Relaxed structures: In0.4375Ga0.5625As/GaP0.6875Sb0.3125 on GaAs(001)

Each layer is strained to the substrate's lattice, and an alloy is one quasirandom cell.

A superlattice of the two layers (As24Ga38In10P18Sb6), relaxed in r2SCAN:
96
Lattice="7.9917 0 0 0 7.9917 0 0 0 34.981" pbc="T T T"
Ga 3.984 4.021 0.739
Ga 4.011 7.96 0.722
In 7.966 7.971 0.729
In 0.008 4.003 0.808
As 2.089 7.9 2.232
As 5.871 3.996 2.298
As 2.118 4.076 2.275
As 5.894 7.991 2.309
Ga 5.926 2.01 3.742
Ga 2.054 5.991 3.747
Ga 5.941 5.982 3.73
In 2.049 1.987 3.79
As 7.987 5.921 5.096
As 7.869 2.085 5.213
As 4.005 5.998 5.237
As 4.109 1.985 5.36
Ga 4.024 4.029 6.703
Ga 7.945 4.041 6.679
Ga 4.04 7.95 6.721
In 7.954 7.962 6.717
As 1.998 3.999 8.061
As 2.11 0.003 8.168
As 5.974 4.1 8.183
As 5.886 7.893 8.287
In 2.08 2.03 9.776
In 5.935 2.024 9.775
In 2.064 5.966 9.771
Ga 5.934 5.974 9.763
As 7.885 5.995 11.179
As 0.009 1.99 11.306
As 4.113 5.975 11.412
As 4.013 2.008 11.546
Ga 4.057 4.032 12.917
In 7.927 4.034 12.863
Ga 4.042 7.948 12.914
In 7.956 7.945 12.884
As 2.076 4.118 14.305
As 2.088 7.872 14.376
As 5.914 3.997 14.514
As 5.913 7.989 14.512
In 2.029 2.038 15.826
Ga 5.956 1.999 15.948
Ga 2.034 5.949 15.88
Ga 5.965 5.992 15.946
As 0.031 5.963 17.313
As 7.94 2.037 17.387
As 3.97 5.958 17.376
As 4.041 2.034 17.453
Ga 0.111 7.979 18.708
Ga 3.876 7.974 18.749
Ga 4.002 4.015 18.896
Ga 7.985 4.021 18.859
P 1.988 7.988 20.145
P 1.993 4.008 20.206
P 5.997 4.023 20.248
Sb 5.997 7.967 20.211
Ga 1.991 1.979 21.506
Ga 2.001 6.021 21.536
Ga 5.994 2.118 21.655
Ga 5.986 5.876 21.717
P 0.042 1.999 22.901
P 3.948 2.001 22.904
P 0.05 5.998 22.928
P 3.943 5.994 22.98
Ga 0.132 3.991 24.19
Ga 3.841 3.959 24.245
Ga 0.014 0.009 24.272
Ga 3.983 0.043 24.318
P 1.956 3.958 25.644
P 1.97 0.025 25.656
P 6.028 0.054 25.652
Sb 6.012 3.979 25.686
Ga 1.983 5.964 26.903
Ga 1.883 2.013 27.045
Ga 5.999 6.17 27.068
Ga 6.154 1.863 27.208
P 0.076 1.993 28.623
Sb 3.962 1.989 28.597
Sb 0.053 5.996 28.618
Sb 3.936 5.985 28.596
Ga 0.177 0.133 30.085
Ga 0.011 3.867 30.156
Ga 4.005 3.977 30.246
Ga 3.783 7.988 30.181
Sb 5.988 0.023 31.512
P 1.97 0.027 31.63
P 6.002 3.947 31.553
P 2.003 3.963 31.553
Ga 5.994 5.863 32.95
Ga 1.996 5.966 32.908
Ga 2.029 2.019 32.963
Ga 5.954 2.105 33.041
P 0.013 2.027 34.24
P 0 5.949 34.203
P 4 5.964 34.306
P 3.976 2.019 34.398
